Relaxed structures: ScAl2CNO

In ScAl2CNO, every Sc atom was replaced by As, Y or Lu. Each began in the structure of ScAl2CNO, and the atoms and the lattice relaxed within its symmetry.

AsAl2CNO (R-3m), unstable to distortion according to a learned potential, relaxed in PBEsol (VASP):
{"group": "R-3m", "cell": {"a": 3.226, "c": 45.386}, "sites": [["Al", "6c", 0, 0, 0.1177], ["Al", "6c", 0, 0, 0.2684], ["As", "3a", 0, 0, 0], ["As", "3b", 0, 0, 0.5], ["C", "6c", 0, 0, 0.1992], ["N", "6c", 0, 0, 0.0752], ["O", "6c", 0, 0, 0.3089]]}

YAl2CNO (R-3m), relaxed in PBEsol (VASP):
{"group": "R-3m", "cell": {"a": 3.347, "c": 45.024}, "sites": [["Al", "6c", 0, 0, 0.1154], ["Al", "6c", 0, 0, 0.2679], ["C", "6c", 0, 0, 0.2022], ["N", "6c", 0, 0, 0.0727], ["O", "6c", 0, 0, 0.3089], ["Y", "3a", 0, 0, 0], ["Y", "3b", 0, 0, 0.5]]}

LuAl2CNO (R-3m), relaxed in PBEsol (VASP):
{"group": "R-3m", "cell": {"a": 3.303, "c": 44.87}, "sites": [["Al", "6c", 0, 0, 0.1164], ["Al", "6c", 0, 0, 0.2677], ["C", "6c", 0, 0, 0.2009], ["Lu", "3a", 0, 0, 0], ["Lu", "3b", 0, 0, 0.5], ["N", "6c", 0, 0, 0.0734], ["O", "6c", 0, 0, 0.309]]}

YAl2CNO (R-3m), held on the lattice of ScAl2CNO, relaxed in r2SCAN (VASP):
{"group": "R-3m", "cell": {"a": 3.229, "c": 44.414}, "sites": [["Al", "6c", 0, 0, 0.1151], ["Al", "6c", 0, 0, 0.2675], ["C", "6c", 0, 0, 0.2026], ["N", "6c", 0, 0, 0.0728], ["O", "6c", 0, 0, 0.3081], ["Y", "3a", 0, 0, 0], ["Y", "3b", 0, 0, 0.5]]}

YAl2CNO (R-3m), held on the lattice of ScAl2CNO, relaxed in PBEsol (VASP):
{"group": "R-3m", "cell": {"a": 3.226, "c": 44.305}, "sites": [["Al", "6c", 0, 0, 0.1154], ["Al", "6c", 0, 0, 0.2675], ["C", "6c", 0, 0, 0.2022], ["N", "6c", 0, 0, 0.0729], ["O", "6c", 0, 0, 0.3082], ["Y", "3a", 0, 0, 0], ["Y", "3b", 0, 0, 0.5]]}
